Relaxed point defects in Ba2Ca2P2O (I4/mmm)

Each is one defect in a periodic cell, named by the atoms that it adds and removes. Nearby atoms may have rearranged, and its site needn't be the most stable one. Unless it was free, the lattice is the bulk crystal's, which may come from another functional.

O in place of one Ba atom (Ba13Ca14O8P14, charge -2), relaxed in r2SCAN+rVV10:
49
Lattice="9.2582 -4.6291 0 2.3145 6.9436 -8.3045 2.3145 6.9436 8.3045" pbc="T T T"
P 4.663 4.511 -6.257
P 9.127 4.695 -6.276
Ba 6.792 7.022 -5.507
Ba 6.907 2.281 -5.446
Ba 4.502 4.775 -2.95
Ba 9.28 0.053 -2.924
Ba 9.316 4.502 -2.938
Ba 4.542 9.203 -2.628
P 6.915 2.284 -2.113
P 6.916 6.898 -2.075
P 2.264 2.27 -2.046
P 11.513 2.306 -1.956
P 11.5 6.871 -2.034
Ca 4.637 2.286 -0.191
Ca 9.151 -2.405 -0.051
O 9.192 -0.057 -0.054
O 4.571 -0.045 -0.082
Ca 2.27 4.649 -0.143
O 4.612 4.611 -0.111
Ca 6.899 4.6 -0.067
Ca 2.222 -0.127 0.031
Ca 6.892 -0.057 -0.001
Ca 9.187 2.249 0.027
O 9.19 4.556 0.009
Ca 9.219 6.871 -0.007
Ca 6.921 9.231 0.043
O 9.241 9.189 0.015
Ca 9.243 11.519 -0.001
Ca 11.498 4.553 0.061
Ca 4.594 6.891 0.081
O 4.587 9.224 0.153
Ca 11.571 9.191 0.198
Ca 4.557 11.569 0.265
P 2.354 2.355 1.609
P 6.875 2.244 2.038
P 11.515 2.202 2.095
P 11.42 6.779 2.069
P 6.877 6.874 2.075
Ba 9.374 -0.29 2.804
Ba 4.473 4.426 2.794
Ba 9.171 4.544 2.85
Ba 4.577 9.184 2.909
O 2.447 2.67 3.267
Ba 6.868 6.832 5.436
Ba 6.942 2.216 5.469
Ba 11.486 2.165 5.486
P 9.211 4.581 6.209
P 4.611 4.549 6.253
O 11.507 2.238 8.111

O in place of one Ba atom (Ba13Ca14O8P14, charge -4), loosely relaxed in r2SCAN+rVV10:
49
Lattice="9.2582 -4.6291 0 2.3145 6.9436 -8.3045 2.3145 6.9436 8.3045" pbc="T T T"
P 9.02 4.673 -6.414
P 4.682 4.498 -6.306
Ba 6.933 2.299 -5.494
Ba 6.937 6.91 -5.482
O 11.594 4.764 -4.203
Ba 9.565 4.436 -3.067
Ba 4.515 4.714 -2.956
Ba 4.353 9.133 -3.032
Ba 9.337 -0.002 -2.875
P 6.947 2.218 -2.141
P 2.331 2.293 -2.131
P 6.955 6.878 -2.135
P 11.575 7.055 -1.889
P 2.315 6.788 -1.83
Ca 6.986 4.569 -0.189
Ca 6.932 -0.098 -0.066
O 4.599 -0.034 -0.115
Ca 4.676 2.281 -0.109
O 4.69 4.595 -0.097
Ca 9.274 6.88 -0.066
Ca 6.908 9.223 -0.125
O 9.253 -0.101 -0.007
Ca 9.279 2.221 0.042
Ca 2.343 4.536 0.011
O 9.266 4.544 0.012
Ca 11.571 4.576 0.01
Ca 4.633 6.893 -0.011
O 4.618 9.226 0.049
O 9.235 9.199 -0.045
Ca 2.28 -0.022 0.122
Ca 4.602 11.581 0.102
Ca 9.259 -2.409 0.202
Ca 11.6 9.23 0.154
P 2.569 2.336 1.893
P 6.945 2.266 2.019
P 6.942 6.893 2.012
P 11.463 6.802 2.067
P 2.36 6.896 2.112
Ba 4.661 4.537 2.811
Ba 9.237 4.584 2.812
Ba 4.63 9.22 2.814
Ba 9.27 -0.176 2.869
Ba 6.9 6.893 5.437
Ba 7.011 2.232 5.466
Ba 11.546 2.267 5.516
P 4.625 4.582 6.183
P 9.246 4.606 6.173
Ca 6.888 4.582 8.226
O 2.326 6.927 8.17

O in place of one Ca atom (Ba14Ca13O8P14, charge -2), loosely relaxed in r2SCAN+rVV10:
49
Lattice="9.2582 -4.6291 0 2.3145 6.9436 -8.3045 2.3145 6.9436 8.3045" pbc="T T T"
P 4.555 4.644 -6.26
P 9.063 4.611 -6.168
Ba 11.562 2.515 -5.661
Ba 6.912 2.305 -5.473
Ba 6.977 6.888 -5.491
Ba 9.227 4.614 -2.851
Ba 4.58 4.671 -2.88
Ba 9.255 -0.072 -2.78
Ba 4.608 9.26 -2.772
P 2.435 2.316 -2.216
P 6.955 2.334 -2.118
P 11.539 2.338 -2.137
P 6.914 6.947 -2.071
P 11.533 6.927 -2.129
Ca 7.014 -0.326 -0.057
O 9.219 0.116 -0.072
Ca 6.929 4.734 -0.052
O 13.83 9.151 -0.073
O 4.614 0.005 -0.045
Ca 2.115 0.457 0.007
Ca 4.881 2.273 -0.048
Ca 9.228 2.318 -0.03
Ca 2.151 4.197 0.01
O 4.592 4.58 -0.031
Ca 11.537 4.649 -0.025
O 9.234 4.675 -0.012
Ca 4.424 6.866 -0.027
Ca 9.349 7.002 -0.028
O 4.584 9.211 -0.007
Ca 6.898 9.154 -0.021
O 9.226 9.295 -0.025
Ca 11.607 9.545 -0.042
Ca 4.637 11.58 -0.018
Ca 8.976 11.622 -0.045
O 1.202 2.331 1.278
P 6.921 6.949 2.018
P 11.552 6.962 2.05
P 6.955 2.303 2.061
P 11.539 2.29 2.056
P 2.609 2.298 2.247
Ba 9.279 -0.204 2.644
Ba 9.243 4.612 2.81
Ba 4.675 4.703 2.837
Ba 4.597 9.287 2.803
Ba 6.925 2.288 5.426
Ba 11.52 2.381 5.531
Ba 6.908 6.946 5.466
P 9.085 4.622 6.085
P 4.557 4.602 6.184

O in place of one Ca atom (Ba14Ca13O8P14, charge -4), relaxed in r2SCAN+rVV10:
49
Lattice="9.2582 -4.6291 0 2.3145 6.9436 -8.3045 2.3145 6.9436 8.3045" pbc="T T T"
P 4.541 4.609 -6.221
P 8.988 4.571 -6.139
Ba 11.616 2.684 -5.73
Ba 6.903 2.279 -5.46
Ba 6.974 6.89 -5.456
Ba 9.216 4.628 -2.862
Ba 9.286 -0.015 -2.8
Ba 4.556 4.668 -2.844
Ba 4.662 9.271 -2.803
P 2.437 2.323 -2.282
P 11.541 2.393 -2.175
P 11.511 6.937 -2.153
P 6.948 2.352 -2.122
P 6.921 6.919 -2.03
O 9.216 0.176 -0.185
Ca 11.558 4.675 -0.068
O 13.784 9.084 -0.145
Ca 11.587 9.535 -0.059
Ca 7.054 -0.363 -0.048
O 4.67 0.013 -0.032
Ca 9.281 2.334 -0.02
O 4.616 4.562 -0.025
Ca 6.946 4.72 -0.027
O 9.257 4.69 -0.031
Ca 4.389 6.835 -0.018
Ca 9.35 7.008 -0.046
Ca 6.896 9.134 -0.008
O 4.595 9.193 0.016
O 9.212 9.302 -0.034
Ca 4.676 11.563 0.02
Ca 8.945 11.646 0
Ca 1.99 0.658 0.066
Ca 4.918 2.267 0.07
Ca 2.058 3.998 0.091
O 0.813 2.334 1.012
P 7.094 2.294 2.025
P 6.95 6.955 2.031
P 11.544 6.958 2.025
P 11.558 2.312 2.056
P 2.935 2.328 2.511
Ba 9.322 -0.331 2.586
Ba 9.257 4.607 2.808
Ba 4.586 9.269 2.797
Ba 4.686 4.702 2.879
Ba 6.847 2.29 5.353
Ba 11.496 2.33 5.52
Ba 6.896 6.952 5.519
P 9.076 4.615 6.058
P 4.572 4.62 6.225

P in place of one O atom (Ba14Ca14O6P15, charge -1), loosely relaxed in r2SCAN+rVV10:
49
Lattice="9.2582 -4.6291 0 2.3145 6.9436 -8.3045 2.3145 6.9436 8.3045" pbc="T T T"
P 4.679 4.569 -6.21
P 9.21 4.683 -6.21
Ba 6.933 2.302 -5.439
Ba 2.319 6.943 -5.394
Ba 6.952 6.961 -5.439
Ba 9.26 0.009 -2.871
Ba 4.637 4.642 -2.874
Ba 9.251 4.616 -2.869
Ba 4.627 9.24 -2.873
P 6.945 2.328 -2.064
P 2.38 2.379 -2.1
P 6.939 6.924 -2.066
P 11.512 6.875 -2.102
P 2.314 6.941 -2.023
Ca 9.256 -2.111 -0.005
Ca 2.521 0.02 -0.001
O 4.735 0.013 -0.003
Ca 6.966 0.041 -0.003
O 9.281 0.108 -0.003
Ca 4.657 2.342 0.004
Ca 9.259 2.347 0.002
O 4.648 4.619 -0.008
Ca 6.944 4.627 0.001
O 9.241 4.635 -0.004
Ca 11.545 4.593 -0.001
Ca 2.344 4.662 0.001
Ca 4.631 6.907 0.002
Ca 9.227 6.911 -0.004
O 4.608 9.146 -0.006
Ca 6.924 9.215 -0.007
O 9.156 9.241 -0.005
Ca 11.37 9.23 -0.009
Ca 4.633 11.366 -0.005
P 2.315 6.943 2.02
P 6.948 2.325 2.06
P 2.37 2.378 2.095
P 6.945 6.93 2.062
P 11.513 6.881 2.093
Ba 9.268 0.022 2.861
Ba 4.638 4.639 2.854
Ba 9.249 4.608 2.862
Ba 4.62 9.236 2.86
Ba 6.933 2.308 5.429
Ba 11.57 2.315 5.386
Ba 6.954 6.945 5.431
P 4.675 4.573 6.201
P 9.211 4.685 6.201
Ca 6.946 4.627 8.296
P 2.316 6.942 8.3

P in place of one Ba atom (Ba13Ca14O7P15, charge +1), relaxed in r2SCAN+rVV10:
49
Lattice="9.2582 -4.6291 0 2.3145 6.9436 -8.3045 2.3145 6.9436 8.3045" pbc="T T T"
P 4.734 4.549 -6.294
P 9.345 4.148 -6.199
P 10.37 2.27 -5.687
Ba 6.87 6.974 -5.469
Ba 6.8 2.29 -5.415
Ba 9.3 4.503 -2.859
Ba 4.524 4.765 -2.918
Ba 4.532 9.166 -2.928
Ba 9.363 0.081 -2.825
P 6.963 2.313 -2.056
P 2.344 2.363 -2.069
P 6.938 6.916 -2.096
P 11.56 6.881 -2.038
P 11.54 2.326 -1.885
Ca 11.586 9.244 -0.25
Ca 6.961 0.063 -0.108
Ca 6.944 4.615 -0.063
Ca 9.201 6.955 -0.067
O 9.264 9.236 -0.113
Ca 6.938 9.265 -0.084
Ca 4.624 2.329 -0.039
Ca 2.341 4.611 0.029
O 4.654 4.644 0.008
Ca 11.591 4.615 -0.037
Ca 4.651 6.949 0.036
Ca 4.725 11.629 -0.004
Ca 9.335 -2.377 0.064
O 4.659 -0.028 0.063
O 9.249 -0.039 0.098
Ca 9.266 2.314 0.081
O 9.283 4.655 0.09
O 4.622 9.299 0.064
Ca 2.283 0 0.167
P 6.961 6.93 2.05
P 6.982 2.255 2.072
P 2.417 2.385 2.052
P 2.34 7.018 2.072
P 11.643 7.342 2.084
Ba 4.724 9.305 2.83
Ba 9.361 -0.011 2.874
Ba 4.656 4.61 2.852
Ba 9.207 4.595 2.877
Ba 6.889 2.276 5.414
Ba 2.427 6.978 5.424
Ba 6.897 6.942 5.496
P 4.638 4.599 6.21
P 9.27 4.68 6.265
O 2.346 6.944 8.009
Ca 6.901 4.592 8.24

P in place of one Ba atom (Ba13Ca14O7P15, charge -1), relaxed in r2SCAN+rVV10:
49
Lattice="9.2582 -4.6291 0 2.3145 6.9436 -8.3045 2.3145 6.9436 8.3045" pbc="T T T"
P 9.24 4.315 -6.263
P 4.718 4.55 -6.3
P 10.049 2.269 -5.476
Ba 6.926 6.915 -5.466
Ba 6.834 2.286 -5.38
Ba 9.376 0.177 -2.919
Ba 9.358 4.391 -2.95
Ba 4.527 4.776 -2.93
Ba 4.553 9.179 -2.911
P 2.361 2.37 -2.084
P 6.938 6.925 -2.106
P 11.573 6.889 -2.099
P 6.953 2.303 -2.033
P 2.354 6.957 -1.842
Ca 6.985 0.013 -0.11
Ca 6.963 4.623 -0.085
Ca 9.236 6.95 -0.101
O 9.275 9.233 -0.12
Ca 11.619 9.249 -0.136
Ca 6.946 9.275 -0.066
O 4.662 -0.029 0.039
Ca 4.648 2.323 -0.033
Ca 2.347 4.613 0.005
O 4.67 4.638 0.009
Ca 11.599 4.638 -0.044
Ca 4.643 6.951 0.044
Ca 9.243 11.527 -0.039
Ca 9.307 -2.376 0.074
O 9.269 -0.031 0.084
Ca 9.3 2.314 0.082
O 9.286 4.644 0.067
O 4.635 9.303 0.058
Ca 4.678 11.649 0.09
Ca 2.288 -0.001 0.168
P 2.444 2.39 2.042
P 6.928 6.934 2.044
P 11.505 7.197 2.039
P 6.988 2.25 2.068
P 11.585 2.381 2.107
Ba 4.669 4.613 2.847
Ba 4.71 9.296 2.838
Ba 9.341 -0.024 2.855
Ba 9.251 4.658 2.855
Ba 6.952 2.287 5.418
Ba 2.406 6.968 5.44
Ba 6.913 6.935 5.494
P 4.65 4.601 6.216
P 9.271 4.668 6.208
O 2.36 6.95 8.018

P in place of one Ba atom (Ba13Ca14O7P15, charge -3), loosely relaxed in r2SCAN+rVV10:
49
Lattice="9.2582 -4.6291 0 2.3145 6.9436 -8.3045 2.3145 6.9436 8.3045" pbc="T T T"
P 4.761 4.501 -6.376
P 9.127 4.753 -6.379
Ba 7.003 2.322 -5.484
Ba 6.886 6.933 -5.486
P 2.316 6.95 -3.973
Ba 9.417 4.434 -2.962
Ba 4.47 4.821 -2.97
Ba 9.412 0.162 -2.948
Ba 4.484 9.1 -2.943
P 6.941 2.317 -2.118
P 2.309 2.355 -2.11
P 6.947 6.936 -2.117
P 11.58 6.897 -2.107
P 2.317 6.942 -1.752
O 4.585 0.021 -0.102
Ca 6.928 -0.013 -0.085
Ca 4.624 2.334 -0.088
Ca 6.945 4.624 -0.142
Ca 9.264 6.917 -0.084
O 9.304 9.229 -0.099
Ca 6.962 9.266 -0.08
Ca 9.241 -2.345 0.016
O 9.246 -0.024 0.029
Ca 2.325 4.603 0.034
O 9.23 4.601 -0.027
O 4.66 4.65 -0.027
Ca 11.566 4.651 0.033
O 4.644 9.276 0.031
Ca 4.648 11.6 0.032
Ca 9.22 2.293 0.083
Ca 4.672 6.957 0.085
Ca 2.257 0.008 0.156
Ca 11.633 9.246 0.156
P 6.946 2.29 2.035
P 2.445 2.413 1.954
P 11.445 6.835 1.955
P 6.948 6.957 2.036
P 2.315 6.942 2.053
Ba 9.24 -0.183 2.827
Ba 4.654 4.589 2.821
Ba 9.238 4.662 2.827
Ba 4.653 9.421 2.825
Ba 7.007 2.285 5.443
Ba 2.311 6.936 5.446
Ba 6.886 6.965 5.442
P 4.626 4.596 6.167
P 9.265 4.656 6.166
O 2.317 6.942 8.085
Ca 6.945 4.626 8.223

P in place of one Ba atom (Ba13Ca14O7P15, charge -2, atomic moments summing to 0.4 μB), relaxed in r2SCAN+rVV10:
49
Lattice="9.2582 -4.6291 0 2.3145 6.9436 -8.3045 2.3145 6.9436 8.3045" pbc="T T T"
P 4.742 4.515 -6.329
P 9.148 4.738 -6.331
Ba 7 2.297 -5.494
Ba 6.893 6.957 -5.496
P 11.571 2.318 -3.975
Ba 9.315 4.518 -2.959
Ba 4.571 4.735 -2.962
Ba 9.363 0.119 -2.933
Ba 4.528 9.134 -2.932
P 6.943 2.322 -2.121
P 2.315 2.364 -2.115
P 6.945 6.93 -2.121
P 11.574 6.888 -2.114
P 2.317 6.939 -1.822
O 4.59 0.018 -0.081
Ca 6.928 -0.021 -0.072
Ca 4.624 2.334 -0.083
Ca 6.945 4.625 -0.101
O 9.243 4.592 -0.067
O 4.647 4.659 -0.066
Ca 9.266 6.917 -0.081
O 9.3 9.233 -0.08
Ca 6.962 9.273 -0.07
Ca 9.243 -2.345 0.036
O 9.243 -0.022 0.018
Ca 2.32 4.592 0.019
Ca 11.571 4.661 0.018
O 4.648 9.275 0.019
Ca 4.647 11.599 0.041
Ca 2.257 0.01 0.145
Ca 9.203 2.29 0.069
Ca 4.689 6.961 0.069
Ca 11.634 9.243 0.144
P 6.942 2.305 2.024
P 2.44 2.431 1.96
P 11.45 6.821 1.96
P 2.317 6.941 2.007
P 6.95 6.947 2.024
Ba 9.245 -0.124 2.828
Ba 4.649 4.6 2.832
Ba 9.243 4.652 2.833
Ba 4.646 9.372 2.828
Ba 7.004 2.296 5.444
Ba 2.315 6.938 5.45
Ba 6.885 6.955 5.443
P 4.629 4.6 6.18
P 9.261 4.652 6.179
O 2.316 6.942 8.086
Ca 6.945 4.626 8.244

P in place of one Ca atom (Ba14Ca13O7P15, charge +1), loosely relaxed in r2SCAN+rVV10:
49
Lattice="9.2582 -4.6291 0 2.3145 6.9436 -8.3045 2.3145 6.9436 8.3045" pbc="T T T"
P 4.574 4.626 -6.239
P 9.121 4.604 -6.13
Ba 6.971 6.911 -5.465
Ba 6.934 2.302 -5.43
Ba 11.488 2.304 -5.37
Ba 4.607 9.277 -2.851
Ba 4.651 4.674 -2.813
Ba 9.237 4.657 -2.827
Ba 9.189 -0.075 -2.703
P 6.889 2.333 -2.084
P 11.576 2.335 -2.079
P 6.902 6.965 -2.072
P 11.615 6.988 -2.057
P 2.138 2.187 -1.781
P 9.878 -2.676 -0.004
Ca 7.065 -0.293 -0.003
Ca 2.464 -0.216 -0.005
O 4.707 -0.052 0
O 9.275 0.216 -0.006
O 0.192 0.293 0.001
Ca 4.747 2.274 -0.007
Ca 9.129 2.393 -0.005
O 4.602 4.63 -0.001
Ca 11.548 4.61 -0.006
Ca 2.269 4.729 -0.005
Ca 6.929 4.728 -0.007
O 9.242 4.7 -0.001
Ca 4.605 6.968 -0.009
Ca 9.354 7.001 -0.004
Ca 6.946 9.244 -0.008
O 4.616 9.291 0
O 9.291 9.277 0
Ca 11.629 9.511 -0.003
Ca 9.245 11.528 -0.004
Ca 4.589 11.563 -0.007
P 2.143 2.189 1.774
P 11.618 6.987 2.049
P 6.888 2.336 2.074
P 11.578 2.335 2.069
P 6.9 6.966 2.062
Ba 9.188 -0.077 2.695
Ba 4.65 4.669 2.813
Ba 9.24 4.659 2.825
Ba 4.607 9.28 2.855
Ba 6.927 2.297 5.429
Ba 11.488 2.299 5.366
Ba 6.965 6.91 5.466
P 9.123 4.604 6.124
P 4.573 4.628 6.229

P in place of one Ca atom (Ba14Ca13O7P15, charge -1), relaxed in r2SCAN+rVV10:
49
Lattice="9.2582 -4.6291 0 2.3145 6.9436 -8.3045 2.3145 6.9436 8.3045" pbc="T T T"
O 11.452 2.461 -8.122
P 9.408 4.472 -6.4
P 4.653 4.649 -6.243
Ba 6.979 2.282 -5.503
Ba 7.075 6.895 -5.502
Ba 2.432 6.958 -5.353
Ba 4.641 4.634 -2.822
Ba 9.28 4.609 -2.806
Ba 4.642 9.304 -2.8
Ba 9.273 -0.125 -2.727
P 2.437 2.321 -2.143
P 6.993 2.321 -2.119
P 6.924 6.928 -2.069
P 11.552 7.002 -2.094
P 11.572 2.324 -2.049
Ca 11.441 9.378 -0.21
Ca 7.053 -0.286 -0.144
O 9.267 4.678 -0.063
O 4.651 -0.002 0.002
O 9.283 0.122 0.003
Ca 4.88 2.285 0.03
Ca 9.283 2.324 -0.003
Ca 2.255 4.294 0.029
O 4.634 4.604 0.013
Ca 6.955 4.699 -0.019
Ca 11.571 4.675 0.01
Ca 4.5 6.906 0.002
Ca 9.274 6.984 -0.05
Ca 6.89 9.205 -0.007
O 4.603 9.299 0.028
O 9.184 9.291 -0.047
Ca 4.622 11.641 0.037
Ca 2.304 0.335 0.072
P 8.884 -2.74 0.484
P 7.059 2.28 2.024
P 6.962 6.982 2.009
P 2.35 6.967 2.11
P 11.592 6.987 2.057
P 2.729 2.271 2.31
Ba 9.382 -0.116 2.711
Ba 9.25 4.633 2.803
Ba 4.643 9.291 2.835
Ba 4.693 4.67 2.885
Ba 6.813 2.304 5.335
Ba 6.903 7 5.417
Ba 11.524 2.493 5.499
P 8.913 4.61 5.982
P 4.478 4.75 6.279
Ca 6.702 4.673 8.17

P in place of one Ca atom (Ba14Ca13O7P15, charge -3), loosely relaxed in r2SCAN+rVV10:
49
Lattice="9.2582 -4.6291 0 2.3145 6.9436 -8.3045 2.3145 6.9436 8.3045" pbc="T T T"
P 4.569 4.593 -6.18
P 9.095 4.622 -6.08
Ba 11.582 2.424 -5.58
Ba 6.92 6.958 -5.545
Ba 6.879 2.342 -5.419
Ba 9.226 0.282 -2.907
Ba 4.785 4.796 -2.875
Ba 9.235 4.649 -2.784
Ba 4.616 9.236 -2.776
P 3.051 2.442 -2.225
P 0.892 2.249 -2.087
P 11.578 2.347 -2.047
P 6.977 2.381 -2.009
P 11.465 6.858 -1.996
P 6.949 6.991 -1.971
Ca 2.06 0.422 -0.198
Ca 7.076 -0.391 -0.059
Ca 2.151 4.265 -0.137
O 4.655 -0.007 0.032
Ca 4.877 2.28 0.042
Ca 11.642 9.538 0.033
Ca 8.993 11.618 0.009
O 9.222 0.164 0.123
Ca 9.209 2.346 0.099
O 4.636 4.618 0.101
Ca 11.546 4.631 0.066
Ca 6.95 4.739 0.099
O 9.244 4.683 0.081
Ca 4.454 6.881 0.083
Ca 9.341 7.003 0.097
O 4.587 9.2 0.052
Ca 6.881 9.162 0.113
O 9.217 9.294 0.082
Ca 4.63 11.534 0.109
O 13.823 9.076 0.158
P 11.54 2.296 2.081
P 6.918 6.943 2.112
P 11.534 6.959 2.102
P 2.421 2.317 2.156
P 6.968 2.356 2.17
Ba 9.222 -0.142 2.702
Ba 4.601 4.62 2.843
Ba 9.336 4.62 2.95
Ba 4.515 9.251 3.014
Ba 11.333 1.999 5.357
Ba 6.87 2.279 5.505
Ba 6.996 6.844 5.464
P 8.974 4.536 6.178
P 4.515 4.635 6.259

P in place of one Ca atom (Ba14Ca13O7P15, charge -2, atomic moments summing to 0.5 μB), loosely relaxed in r2SCAN+rVV10:
49
Lattice="9.2582 -4.6291 0 2.3145 6.9436 -8.3045 2.3145 6.9436 8.3045" pbc="T T T"
P 4.555 4.632 -6.202
P 9.063 4.629 -6.08
Ba 11.545 2.415 -5.565
Ba 6.929 6.971 -5.513
Ba 6.841 2.346 -5.407
Ba 4.811 4.88 -2.896
Ba 9.141 0.19 -2.836
Ba 9.224 4.639 -2.779
Ba 4.604 9.245 -2.774
P 1.117 2.147 -2.191
P 3.158 2.495 -2.24
P 2.308 6.927 -2.055
P 6.968 2.381 -2.019
P 11.459 6.831 -2.021
P 6.962 7.003 -1.974
Ca 2.083 0.36 -0.108
Ca 2.214 4.344 -0.062
Ca 7.037 -0.364 -0.021
O 4.632 0.002 0.027
O 9.234 0.112 0.028
Ca 8.99 11.618 0.029
Ca 4.901 2.286 0.078
Ca 9.209 2.322 0.078
O 4.636 4.621 0.099
Ca 11.537 4.616 0.06
Ca 6.95 4.74 0.086
O 9.24 4.67 0.082
Ca 4.479 6.892 0.09
Ca 9.339 7.002 0.083
O 13.803 9.103 0.109
O 4.578 9.208 0.057
Ca 6.879 9.177 0.088
O 9.213 9.3 0.074
Ca 11.613 9.56 0.063
Ca 4.602 11.547 0.097
P 2.424 2.315 2.145
P 11.532 2.269 2.082
P 6.913 6.946 2.112
P 11.524 6.968 2.114
P 6.982 2.327 2.155
Ba 9.214 -0.176 2.679
Ba 4.596 4.635 2.874
Ba 9.321 4.604 2.918
Ba 4.536 9.27 2.979
Ba 11.237 2.026 5.416
Ba 6.868 2.284 5.513
Ba 6.963 6.828 5.484
P 9.017 4.575 6.178
P 4.511 4.653 6.261

Ba in place of one O atom (Ba15Ca14O6P14, charge +2), relaxed in r2SCAN+rVV10:
49
Lattice="9.2582 -4.6291 0 2.3145 6.9436 -8.3045 2.3145 6.9436 8.3045" pbc="T T T"
Ca 6.879 4.639 -8.255
P 4.593 4.738 -6.278
P 9.221 4.622 -6.156
Ba 6.845 2.385 -5.365
Ba 6.888 6.898 -5.399
Ba 11.536 2.379 -5.295
Ba 9.265 0.037 -2.758
Ba 9.202 4.632 -2.765
Ba 4.633 4.692 -2.764
Ba 4.556 9.194 -2.775
P 2.33 2.383 -2.059
P 11.547 2.314 -1.94
P 6.984 2.362 -1.943
P 6.886 6.949 -1.945
P 11.421 6.86 -1.919
Ca 4.616 2.288 -0.062
Ca 4.59 11.583 -0.114
Ca 9.258 -2.295 0.002
Ca 2.34 0.009 -0.044
O 4.624 -0.001 0.004
O 9.253 -0.025 0.083
Ca 9.23 2.302 0.092
Ca 2.303 4.645 0.054
O 4.609 4.602 0.075
Ca 6.913 4.624 0.088
Ca 11.51 4.62 0.08
Ca 9.182 6.942 0.118
O 4.575 9.307 0.067
Ca 6.887 9.252 0.058
O 9.174 9.271 0.102
Ca 6.947 -0.02 0.207
O 9.209 4.626 0.169
Ca 4.596 6.948 0.165
Ca 11.422 9.272 0.219
P 2.248 2.22 2.031
P 6.953 2.233 2.139
P 11.466 7.039 2.145
P 11.544 2.302 2.159
P 6.863 6.961 2.221
Ba 4.587 4.165 2.776
Ba 4.595 9.75 2.768
Ba 9.255 -0.077 2.908
Ba 9.218 4.622 2.892
Ba 4.511 6.956 4.321
Ba 10.767 2.272 5.446
Ba 6.839 2.267 5.547
Ba 7.446 6.949 5.603
P 4.571 4.575 6.239
P 9.204 4.633 6.44

Ba in place of one O atom (Ba15Ca14O6P14, charge +4), loosely relaxed in r2SCAN+rVV10:
49
Lattice="9.2582 -4.6291 0 2.3145 6.9436 -8.3045 2.3145 6.9436 8.3045" pbc="T T T"
Ca 6.939 4.63 -8.268
P 9.323 4.578 -6.255
P 4.563 4.683 -6.256
Ba 6.804 2.297 -5.343
Ba 7.079 6.964 -5.346
Ba 2.316 6.946 -5.18
Ba 9.236 -0.049 -2.864
Ba 9.241 4.604 -2.862
Ba 4.645 4.656 -2.861
Ba 4.649 9.308 -2.865
P 6.911 2.303 -2.078
P 2.314 6.944 -2.094
P 6.973 6.955 -2.078
P 2.137 2.112 -1.977
P 11.749 7.147 -1.976
Ca 9.234 2.366 -0.053
Ca 11.541 4.568 -0.071
Ca 2.344 4.69 -0.073
Ca 4.649 6.891 -0.051
O 4.756 -0.013 0.034
Ca 6.97 0.082 -0.025
O 9.276 0.128 0.02
Ca 4.688 2.339 -0.04
O 4.631 4.59 -0.049
Ca 6.942 4.629 -0.045
O 9.253 4.668 -0.047
Ca 9.198 6.919 -0.039
O 4.609 9.129 0.022
Ca 6.914 9.174 -0.03
O 9.125 9.272 0.033
Ca 9.277 -1.952 0.226
Ca 4.612 11.21 0.224
Ca 2.667 0.035 0.282
Ca 11.21 9.227 0.296
P 11.568 2.314 1.724
P 2.268 2.284 2.057
P 6.964 2.338 2.08
P 6.921 6.92 2.082
P 11.621 6.975 2.058
Ba 4.68 4.539 2.785
Ba 9.21 4.714 2.787
Ba 9.201 0.051 2.896
Ba 4.694 9.216 2.894
Ba 2.337 6.948 4.53
Ba 7.003 2.364 5.486
Ba 6.888 6.891 5.487
P 9.417 4.456 6.344
P 4.467 4.801 6.342
Ba 11.558 2.313 7.522

Ba in place of one O atom (Ba15Ca14O6P14, charge +3, atomic moments summing to 0.2 μB), relaxed in r2SCAN+rVV10:
49
Lattice="9.2582 -4.6291 0 2.3145 6.9436 -8.3045 2.3145 6.9436 8.3045" pbc="T T T"
Ca 6.883 4.64 -8.252
P 4.572 4.753 -6.289
P 9.233 4.603 -6.171
Ba 6.849 2.39 -5.364
Ba 6.899 6.882 -5.381
Ba 11.523 2.372 -5.251
Ba 9.257 0.034 -2.755
Ba 9.204 4.642 -2.758
Ba 4.619 4.675 -2.753
Ba 4.549 9.191 -2.767
P 2.268 2.302 -2.051
P 6.878 6.954 -1.957
P 11.54 2.309 -1.94
P 6.98 2.36 -1.946
P 11.452 6.917 -1.923
Ca 4.621 2.285 -0.071
Ca 4.566 11.552 -0.086
Ca 9.239 -2.261 0.036
Ca 2.38 0.007 -0.032
O 4.634 -0.003 0.008
O 9.248 -0.023 0.087
Ca 9.222 2.305 0.099
Ca 2.293 4.645 0.057
O 4.595 4.595 0.079
Ca 6.908 4.63 0.083
Ca 11.501 4.62 0.079
Ca 9.179 6.945 0.095
Ca 6.877 9.25 0.067
O 4.564 9.309 0.073
O 9.163 9.279 0.089
Ca 6.948 -0.01 0.218
O 9.207 4.63 0.155
Ca 4.589 6.947 0.152
Ca 11.388 9.273 0.192
P 2.22 2.195 2.022
P 6.96 2.233 2.147
P 11.484 7.059 2.117
P 11.533 2.301 2.174
P 6.9 6.97 2.184
Ba 4.563 4.097 2.77
Ba 4.574 9.795 2.785
Ba 9.238 -0.079 2.927
Ba 9.204 4.645 2.884
Ba 4.603 6.944 4.223
Ba 6.826 2.293 5.549
Ba 10.937 2.286 5.459
Ba 7.457 6.922 5.624
P 4.524 4.648 6.254
P 9.238 4.594 6.442
